Relaxed point defects in Sm3Bi5O12 (P1)

Each is one defect in a periodic cell, named by the atoms that it adds and removes. Nearby atoms may have rearranged, and its site needn't be the most stable one. Unless it was free, the lattice is the bulk crystal's, which may come from another functional.

Bi in place of one O atom (Bi21O47Sm12, charge +5), loosely relaxed in r2SCAN:
80
Lattice="6.401 8.9718 0.0405 -6.4181 4.5521 7.8888 6.4689 -4.5002 7.8926" pbc="T T T"
Bi 0.242 3.147 1.75
O 5.256 7.826 1.842
O 1.028 0.905 1.906
O 2.746 3.648 2.046
Sm 6.591 5.884 1.998
O 2.492 6.413 3.445
O 5.537 4.503 3.609
Sm 6.21 9.067 3.732
O -0.812 2.447 3.76
O 7.285 7.053 3.9
Sm 6.349 2.196 4.046
Sm -3.169 2.32 3.978
Bi 3.416 4.304 3.993
Sm 9.552 6.727 3.971
O 3.943 1.939 4.088
O 3.876 9.023 4.267
O -0.507 5.278 5.412
O 1.004 8.281 5.525
O 3.725 -0.721 5.633
O 0.717 0.604 5.747
O 8.863 5.325 5.692
Bi 6.729 5.504 5.654
Bi -0.34 3.118 5.754
Bi 3.064 7.703 5.786
O -2.43 3.194 6.05
Bi 2.938 1.156 6.15
O 6.595 3.347 6.212
Bi -0.131 10.335 6.18
O 3.331 4.713 6.583
O 3.963 8.981 7.36
O 7.509 -0.525 7.548
O -2.487 6.815 7.498
Bi 3.137 -2.063 7.701
O 4.545 2.062 7.775
O 6.408 6.334 7.825
Bi -0.329 7.065 7.773
Sm 6.336 8.873 7.85
O 1.028 11.444 7.809
Bi 1.711 4.658 7.876
Bi 6.695 1.823 8.041
O 2.414 0.011 8.142
O 9.316 2.255 8.111
O 5.275 -2.355 8.162
Sm 4.853 4.374 8.226
Bi 3.324 11.01 8.164
O -0.581 2.068 8.335
O -0.816 9.073 8.284
O 2.146 6.686 8.392
O 2.778 3.614 9.403
O 6.587 3.438 9.551
O -0.638 6.178 9.738
Sm 3.545 1.347 9.781
Bi -2.986 5.941 9.841
O 9.104 6.329 9.789
Bi 3.403 7.706 9.835
Bi 9.557 3.494 9.95
O 5.757 0.75 10.006
O -2.508 3.623 9.983
O 2.424 9.92 9.994
Bi -0.402 3.313 10.101
O 4.502 5.694 10.125
Bi 6.816 6.087 10.109
O 6.26 8.182 10.057
O 2.582 0.098 11.51
O 2.223 6.982 11.502
O -0.905 1.892 11.597
Sm 3.054 4.682 11.624
Sm 6.524 2.276 11.656
O 4.166 2.612 11.812
Bi 0.378 -0.037 12.073
O 0.803 4.568 12.328
O 7.453 6.707 12.376
Bi 3.569 1.126 13.438
O 3.936 5.39 13.608
Bi -0.065 3.148 13.813
Bi 3.145 7.56 13.869
O 1.166 1.299 14.032
O 5.241 8.078 14.066
Sm 3.319 4.52 15.717
Sm 0.068 0.085 15.775

Bi in place of one O atom (Bi21O47Sm12, charge -1), loosely relaxed in r2SCAN:
80
Lattice="6.401 8.9718 0.0405 -6.4181 4.5521 7.8888 6.4689 -4.5002 7.8926" pbc="T T T"
Sm 6.326 8.989 0.119
Bi 0.212 3.148 1.891
O 5.234 7.745 1.93
O 0.996 0.938 1.992
O 2.865 3.599 2.065
O 2.461 6.487 3.48
O -1.026 2.381 3.634
O 6.276 4.325 3.677
Sm 6.143 9.018 3.738
Bi 3.718 4.519 3.804
Sm -0.037 6.564 3.882
O 7.326 7.051 3.939
Sm 6.519 2.146 4.103
O 4.164 2.138 4.208
O 3.916 9.064 4.501
O 3.605 -0.631 5.395
O -1.127 5.055 5.388
O 9.139 5.208 5.571
Bi 6.79 5.424 5.642
O 0.298 8.026 5.631
O 0.782 0.78 5.661
Bi -0.633 2.852 5.829
Bi 1.653 4.474 5.814
Bi 2.947 1.309 6.037
Bi 6.308 -1.346 6.057
O -3.359 3.49 6.097
Bi 3.139 7.65 6.06
Bi -0.158 10.06 6.134
O 6.899 3.191 6.242
O 4.469 5.926 6.294
O 7.648 -0.607 7.531
O 7.22 6.726 7.616
O 4.245 8.724 7.575
Bi 3.068 -1.978 7.703
Sm 0.086 -0.017 7.833
O -2.472 6.563 7.762
Bi -0.121 6.789 7.795
Sm -3.079 8.889 7.854
O 4.438 2.619 8.015
O 2.53 0.108 8.108
Bi 6.529 2.003 8.149
Sm 3.579 4.701 8.163
Bi 3.245 11.194 8.17
O 1.154 11.662 8.193
O 5.38 -2.288 8.315
O 9.28 2.062 8.266
O -0.277 2.182 8.313
O -0.67 8.876 8.305
O 2.2 6.793 8.451
O 6.952 3.37 9.744
O 2.246 3.507 9.739
Sm 3.414 1.448 9.849
O -2.562 3.541 9.775
O 9.042 6.458 9.8
Bi 9.433 3.428 9.941
Bi -2.896 5.915 9.937
O -0.576 5.996 9.855
Bi 6.764 5.983 9.878
Bi 3.452 7.828 9.857
Sm 0.213 10.389 9.899
O 5.566 0.713 9.963
Bi -0.079 3.42 10.036
O 4.409 5.619 10.02
O 6.192 8.131 9.998
O 2.468 9.917 9.954
O 2.332 0.168 11.514
O -0.788 1.845 11.52
O 4.211 2.628 11.688
Sm 3.128 4.606 11.672
O 2.431 6.948 11.68
Sm -3.189 2.314 11.756
Sm 9.524 6.775 11.953
Bi 0.186 -0.061 12.084
O 7.247 6.248 12.083
O 0.945 4.463 12.435
Bi 3.303 1.132 13.539
O 4.188 5.23 13.66
Bi 3.098 7.584 13.894
O 0.797 1.256 14.007
O 5.187 8.048 14.194

Bi in place of one O atom (Bi21O47Sm12, charge -3), loosely relaxed in r2SCAN:
80
Lattice="6.401 8.9718 0.0405 -6.4181 4.5521 7.8888 6.4689 -4.5002 7.8926" pbc="T T T"
Sm 0.105 0.028 0.072
Sm 3.188 4.328 0.11
Bi 0.141 3.111 1.874
O 5.327 7.719 1.886
O 0.864 0.908 2.043
Bi 3.315 1.24 2.19
Bi 3.066 7.933 2.152
O 2.924 3.616 2.284
O -1.054 2.424 3.533
O 2.388 6.39 3.498
O 5.724 4.479 3.562
Sm 6.081 9.044 3.797
O 7.335 7.084 3.959
O 3.801 9.013 4.139
Bi 3.572 4.383 4.19
O 4.283 2.264 4.597
O 4.003 -0.69 5.532
O 0.889 0.871 5.593
O -0.42 5.324 5.591
O 9.081 5.298 5.595
O 0.334 8.198 5.554
Bi 6.771 5.521 5.662
Bi 0.002 3.127 5.928
Bi 9.504 3.079 6.032
O -2.892 3.231 6.12
Bi 3.179 7.496 6.11
Bi 3.149 1.285 6.198
O 6.985 3.221 6.156
O 2.098 3.59 6.273
O 4.454 5.68 6.443
Bi -0.754 6.987 7.073
O 4.522 8.808 7.055
O 7.448 -0.156 7.301
O 7.219 6.8 7.428
Bi 3.114 -2.083 7.701
Sm 0.198 0.052 7.728
O 4.414 2.371 7.932
O -0.344 2.376 7.997
Sm 3.433 4.391 8.044
Bi 6.703 2.041 8.099
O -3.221 6.365 8.059
Bi 3.381 11.08 8.117
O 1.261 11.599 8.08
O 5.434 -2.303 8.186
O -0.959 9.334 8.169
O 2.585 -0.042 8.258
O 9.103 2.012 8.292
Bi 1.537 6.828 8.719
O -2.636 3.523 9.681
O 9.035 6.157 9.729
O 2.252 3.25 9.801
O 6.968 3.584 9.79
Bi 6.657 5.924 9.801
Sm 0.264 10.371 9.846
Sm 3.503 1.322 9.934
O 6.222 8.291 9.859
O 5.731 0.764 10.027
Bi -0.065 3.613 9.975
O 4.375 5.418 9.987
O -0.924 5.802 10.034
O 2.551 9.903 10.158
Bi 3.786 8.035 10.396
O -0.786 2.025 11.498
O 2.701 -0.009 11.589
Sm 3.115 4.576 11.646
Sm 6.509 2.234 11.663
Sm -3.151 2.365 11.778
O 4.202 2.582 11.811
Sm 0.058 6.807 11.828
O 7.111 6.363 11.922
Sm 9.531 6.689 11.893
O 2.439 6.958 11.859
Bi 6.265 8.854 12.038
O 0.8 4.523 12.158
Bi 3.254 0.881 13.516
Bi -0.089 3.198 13.749
O 4.061 5.306 13.664
O 1.098 1.186 13.974
Bi 6.173 5.757 14.082
O 5.277 8.094 14.255

Bi in place of one O atom (Bi21O47Sm12, charge +2, atomic moments summing to 0.8 μB), loosely relaxed in r2SCAN:
80
Lattice="6.401 8.9718 0.0405 -6.4181 4.5521 7.8888 6.4689 -4.5002 7.8926" pbc="T T T"
Bi 0.202 3.224 1.819
O 5.287 7.864 1.833
O 1.035 1.05 1.94
O 2.806 3.632 1.997
Bi 3.071 7.847 2.195
O -0.998 2.346 3.61
O 6.022 4.405 3.636
Sm 6.226 9.024 3.672
Bi 3.717 4.355 3.803
O 7.401 7.079 3.868
O 4.049 2.094 4.112
Sm 6.479 2.193 4.071
O 1.869 6.046 4.145
O 3.996 8.911 4.456
O -0.683 5.099 5.398
O 3.699 -0.695 5.579
O 0.241 8.157 5.636
O 0.812 0.686 5.669
Bi 6.678 5.498 5.696
Bi -0.617 2.676 5.804
Bi 1.501 4.71 5.812
O 9.151 5.398 5.824
O -2.9 3.044 5.969
Bi 2.928 1.201 6.103
Bi 9.556 3.125 6.053
Bi 3.136 7.702 6.131
Bi -0.183 10.174 6.128
O 6.804 3.324 6.198
O 4.395 5.903 6.338
O 7.536 -0.393 7.523
Bi 3.092 -2.126 7.615
O -2.468 6.717 7.572
O 4.25 8.819 7.582
O 7.18 6.657 7.673
Bi -0.162 6.941 7.808
Sm -3.125 8.991 7.807
Sm 6.477 -4.435 7.918
Sm 6.506 8.912 7.927
O 4.36 2.65 7.984
O 2.491 0.11 8.104
Bi 6.465 2.101 8.133
O 1.236 11.67 8.117
O 5.431 -2.277 8.195
O 9.347 2.279 8.171
Sm 3.513 4.75 8.25
Bi 3.323 11.12 8.246
O -0.277 2.203 8.263
O -0.729 9.008 8.293
O 2.248 6.84 8.505
O 2.215 3.532 9.748
O 9.25 5.508 9.676
Sm 3.319 1.437 9.825
O 6.975 3.445 9.778
Bi -2.94 5.938 9.817
O -0.617 6.111 9.815
O 5.495 0.861 9.948
O -2.557 3.568 9.88
Bi 6.718 5.847 9.867
Bi 3.455 7.841 9.94
Sm 0.247 10.445 9.873
Bi -0.126 3.443 10.027
O 6.244 8.121 10.025
O 2.478 9.86 10.043
O 4.475 5.485 10.084
O 2.466 -0.072 11.443
O -0.726 1.83 11.475
O 2.335 6.961 11.62
Sm 6.217 2.339 11.718
Sm 3.012 4.645 11.729
Sm -3.16 2.318 11.798
Sm 9.565 6.612 11.795
O 3.89 2.518 11.948
Bi 0.286 -0.12 11.997
O 7.274 6.274 12.052
O 0.839 4.553 12.408
Bi 3.424 0.959 13.54
O 4.136 5.373 13.634
Bi -0.032 3.155 13.909
O 1.189 1.318 14.03
O 5.21 8.216 14.127

Bi in place of one O atom (Bi21O47Sm12, charge +4, atomic moments summing to 0.7 μB), loosely relaxed in r2SCAN:
80
Lattice="6.401 8.9718 0.0405 -6.4181 4.5521 7.8888 6.4689 -4.5002 7.8926" pbc="T T T"
Bi 0.224 3.122 1.758
O 0.979 0.9 1.9
O 5.242 7.785 1.851
Sm 6.581 5.853 1.999
O 2.785 3.657 2.073
O 2.49 6.392 3.476
O 5.517 4.514 3.635
O -0.854 2.437 3.727
Sm 6.178 9.047 3.724
O 7.309 7.057 3.878
Sm -3.19 2.319 3.988
Bi 3.39 4.297 4.048
Sm 9.572 6.713 3.965
Sm 6.346 2.208 4.083
O 3.968 1.953 4.159
O 3.85 9.023 4.275
O -0.527 5.243 5.407
O 0.931 8.286 5.518
O 3.745 -0.761 5.644
O 0.722 0.612 5.72
O 8.877 5.291 5.665
Bi 6.729 5.513 5.659
Bi -0.377 3.064 5.773
Bi 3.015 7.719 5.855
Bi 2.933 1.16 6.14
O -2.565 3.303 6.059
O 6.634 3.354 6.231
Bi -0.146 10.277 6.186
O 3.558 5.067 6.621
O 3.998 9.04 7.343
O 7.53 -0.552 7.543
Bi 1.795 4.53 7.64
O -2.541 6.708 7.618
Bi 3.128 -2.063 7.693
O 4.553 2.092 7.768
O 6.484 6.363 7.819
Bi -0.28 6.967 7.822
Sm 6.356 8.891 7.845
Sm -3.129 8.962 7.826
O 1.04 11.44 7.83
Sm 12.86 4.476 7.925
Bi 6.702 1.79 8.049
O 2.423 -0.004 8.144
O 9.322 2.198 8.13
O 5.269 -2.349 8.167
Bi 3.303 11.056 8.163
O -0.505 2.111 8.315
Sm 4.908 4.385 8.283
O 2.049 6.831 8.336
O -0.779 9.014 8.266
O 2.785 3.615 9.321
O 6.674 3.404 9.557
Sm 3.53 1.359 9.773
O -0.68 6.183 9.803
O 9.101 6.348 9.8
Bi 3.342 7.732 9.792
O -2.495 3.606 9.949
Bi -2.99 5.957 9.868
O 5.735 0.738 9.988
Bi 9.539 3.455 9.967
O 6.324 8.208 10.041
O 2.42 9.926 9.984
Bi -0.366 3.373 10.073
O 4.492 5.716 10.114
Bi 6.841 6.117 10.117
O 2.547 0.121 11.526
O 2.199 6.993 11.482
O -0.857 1.918 11.563
Sm 3.048 4.689 11.573
Sm 6.494 2.257 11.668
O 4.181 2.635 11.739
Bi 0.357 -0.029 12.075
O 0.81 4.581 12.353
O 7.42 6.692 12.37
Bi 3.547 1.117 13.462
O 3.959 5.338 13.589
Bi -0.06 3.135 13.812
Bi 3.12 7.532 13.875
O 1.148 1.25 14.042
O 5.185 8.092 14.089

Bi in place of one O atom (Bi21O47Sm12, charge -2, atomic moments summing to 0.7 μB), relaxed in r2SCAN:
80
Lattice="6.401 8.9718 0.0405 -6.4181 4.5521 7.8888 6.4689 -4.5002 7.8926" pbc="T T T"
O 5.241 7.863 1.898
O 1.007 0.956 2.034
Bi 0.237 3.167 1.958
O 3.009 3.563 2.092
Bi 3.878 4.899 3.539
O 2.385 6.655 3.536
O -1.023 2.396 3.634
O 6.243 4.278 3.642
Sm 6.136 9.038 3.764
Sm -0.044 6.555 3.879
O 7.266 7.018 3.94
O 4.233 1.546 4.181
O 3.927 9.096 4.538
O -1.091 5.102 5.438
O 9.065 5.147 5.525
O 3.385 -0.874 5.588
Bi 1.801 4.297 5.574
Bi 6.765 5.394 5.643
O 0.262 8.037 5.598
O 0.782 0.779 5.695
Bi -0.598 2.865 5.9
Bi 3.004 1.229 6.018
Bi 6.333 -1.288 6.099
O -3.377 3.551 6.143
Bi 3.119 7.693 6.085
Bi -0.149 10.057 6.136
O 6.871 3.145 6.21
O 4.455 6.005 6.303
O 7.724 -0.587 7.516
O 7.205 6.686 7.62
O 4.247 8.728 7.626
Bi 3.06 -2.028 7.707
O -2.423 6.622 7.676
Bi -0.118 6.752 7.726
Sm -3.019 8.917 7.891
Sm 6.505 8.933 7.889
Sm 6.397 -4.432 7.984
Bi 6.512 2.015 8.141
O 4.441 2.667 8.054
Sm 3.512 4.73 8.137
O 2.519 0.025 8.194
Bi 3.229 11.204 8.167
O 1.144 11.698 8.197
O 5.419 -2.22 8.342
O 9.243 2.086 8.274
O -0.266 2.173 8.322
O -0.61 8.867 8.264
O 2.197 6.799 8.45
O 6.958 3.397 9.713
O 2.21 3.511 9.726
Sm 3.407 1.45 9.836
O -2.589 3.515 9.797
O -0.558 5.969 9.788
Bi 9.416 3.506 9.9
Bi -2.886 5.885 9.938
Bi 6.764 5.986 9.906
O 9.017 6.415 9.868
Bi 3.45 7.834 9.856
O 2.431 9.903 9.938
Sm 0.178 10.424 9.871
O 5.56 0.712 9.972
O 4.391 5.615 9.994
O 6.181 8.139 10.025
Bi -0.086 3.419 10.055
O 2.329 0.178 11.51
O -0.823 1.834 11.533
O 4.21 2.635 11.667
Sm 3.138 4.61 11.656
O 2.417 6.926 11.68
Sm 3.179 11.24 11.799
Sm 0.082 6.651 11.955
Sm 9.545 6.814 11.989
Bi 0.19 -0.042 12.102
O 7.258 6.266 12.112
O 0.964 4.432 12.402
Bi 3.326 1.178 13.551
O 4.199 5.252 13.652
Bi 3.083 7.559 13.889
O 0.784 1.319 14.004
O 5.15 8.114 14.225

Bi in place of one Sm atom (Bi21O48Sm11, charge +2), loosely relaxed in r2SCAN:
80
Lattice="6.401 8.9718 0.0405 -6.4181 4.5521 7.8888 6.4689 -4.5002 7.8926" pbc="T T T"
Bi 0.176 3.226 1.766
O 0.986 1.011 1.946
O 5.279 7.846 1.883
Sm 6.585 5.897 2.023
O 2.943 3.664 2.104
O -1.119 2.482 3.528
O 2.43 6.337 3.581
O 5.637 4.499 3.663
Sm 6.167 9.1 3.711
O 7.298 7.089 3.922
Sm 6.426 2.221 4.015
Bi -3.21 2.28 3.98
Bi 3.455 4.351 4.14
O 4.048 1.877 4.191
O 3.87 9.218 4.423
O 8.999 5.241 5.621
O -0.619 5.255 5.635
Bi -2.906 5.496 5.628
O 0.459 8.145 5.611
O 3.613 -0.875 5.68
O 0.846 0.77 5.704
Bi 6.639 5.496 5.711
O -2.848 3.101 5.92
Bi 6.353 -1.355 5.988
Bi -0.114 3.052 6.014
Bi 3.014 1.178 6.118
O 6.832 3.287 6.113
Bi 3.094 7.631 6.096
O 4.271 5.764 6.206
Bi -0.184 10.117 6.179
O 1.938 3.644 6.258
O 4.289 8.695 7.537
O 7.517 -0.408 7.553
O -2.524 6.708 7.612
Bi 3.071 -2.081 7.693
Bi -0.207 6.87 7.712
O 7.065 6.617 7.786
Sm 6.426 -4.444 7.919
Sm 0.107 -0.02 7.92
Sm -3.136 8.996 7.864
O 4.409 2.594 8.019
Sm 3.219 4.538 7.96
O 1.141 11.641 8.05
Bi 6.535 2.135 8.137
O 5.357 -2.248 8.181
O 2.511 -0.021 8.23
O 9.298 2.212 8.191
O -0.316 2.292 8.177
O 2.183 6.77 8.176
O -0.699 9.002 8.215
Bi 3.251 11.111 8.237
Bi 3.454 7.706 9.74
O 2.152 3.371 9.793
O -2.625 3.532 9.819
O 6.976 3.497 9.794
O -0.597 6.051 9.779
Sm 3.463 1.402 9.854
O 4.289 5.528 9.857
Bi -2.958 5.965 9.859
Bi 6.686 5.953 9.936
O 9.073 6.225 9.923
O 5.676 0.836 9.96
Bi 9.441 3.392 10.021
O 2.407 9.867 9.975
Bi -0.137 3.466 10.078
O 6.041 8.158 10.099
O 2.698 -0.128 11.498
O -0.787 1.874 11.552
Sm 3.072 4.624 11.632
O 2.337 6.977 11.592
Sm 6.476 2.186 11.779
Sm 3.171 11.247 11.822
O 4.142 2.534 11.861
Bi 0.247 -0.044 12.134
O 7.551 6.444 12.217
O 0.834 4.566 12.312
O 4.146 5.259 13.607
Bi 3.069 7.657 13.79
O 5.214 8.277 13.922
O 1.08 1.319 14.013

Bi in place of one Sm atom (Bi21O48Sm11, charge +1, atomic moments summing to 0.9 μB), relaxed in r2SCAN:
80
Lattice="6.401 8.9718 0.0405 -6.4181 4.5521 7.8888 6.4689 -4.5002 7.8926" pbc="T T T"
Bi 0.184 3.214 1.785
O 1.022 1.009 1.92
O 5.294 7.841 1.88
Sm 6.597 5.884 2.012
O 2.914 3.662 2.124
O -1.016 2.472 3.574
O 2.431 6.335 3.604
O 5.646 4.489 3.652
Sm 6.216 9.091 3.719
O 7.318 7.071 3.927
Sm 6.434 2.222 4.019
Bi 3.179 11.243 4.045
O 4.067 1.903 4.217
Bi 3.461 4.349 4.155
O 3.988 9.037 4.449
O 3.642 -0.849 5.624
O 9.013 5.234 5.621
O -0.635 5.261 5.621
Bi -2.953 5.536 5.648
O 0.423 8.152 5.601
O 0.871 0.78 5.693
Bi 6.654 5.499 5.695
Bi 6.356 -1.362 5.988
Bi -0.139 3.088 5.986
Bi 3.122 7.628 6.049
Bi 3.028 1.177 6.115
O -2.878 3.288 6.078
O 6.838 3.274 6.128
Bi -0.204 10.129 6.146
O 1.922 3.68 6.227
O 4.285 5.758 6.212
O 7.529 -0.375 7.517
O 4.3 8.658 7.527
Bi 3.061 -2.084 7.694
O -2.549 6.69 7.666
O 7.093 6.657 7.702
Bi -0.191 6.875 7.726
Sm 6.432 -4.454 7.917
Sm 0.108 -0.008 7.89
Sm -3.131 8.998 7.888
O 4.414 2.609 8.026
Sm 3.204 4.548 7.96
O 1.151 11.643 8.07
O 5.369 -2.258 8.201
O 2.517 -0.019 8.227
Bi 6.543 2.137 8.15
O 9.3 2.213 8.22
O -0.337 2.293 8.176
O 2.145 6.743 8.232
O -0.706 8.98 8.241
Bi 3.259 11.129 8.207
Bi 3.436 7.711 9.736
O 2.135 3.369 9.777
O -2.643 3.529 9.799
O 6.992 3.503 9.811
O -0.589 6.061 9.787
Sm 3.46 1.407 9.862
O 4.27 5.519 9.856
Bi 6.682 5.943 9.902
Bi -2.957 5.96 9.865
O 9.039 6.18 9.868
O 5.667 0.816 9.965
O 2.399 9.842 9.997
Bi 9.475 3.4 10.057
Bi -0.143 3.464 10.062
O 6.065 8.173 10.059
O 2.591 -0.041 11.524
O -0.776 1.875 11.531
Sm 3.07 4.625 11.622
O 2.345 6.979 11.604
Sm 6.464 2.191 11.781
O 4.17 2.58 11.795
Sm 3.19 11.227 11.808
Bi 0.253 -0.072 12.089
O 7.35 6.402 12.124
O 0.829 4.556 12.309
O 4.131 5.249 13.617
Bi 3.067 7.644 13.821
O 1.084 1.306 14.024
O 5.193 8.25 13.978
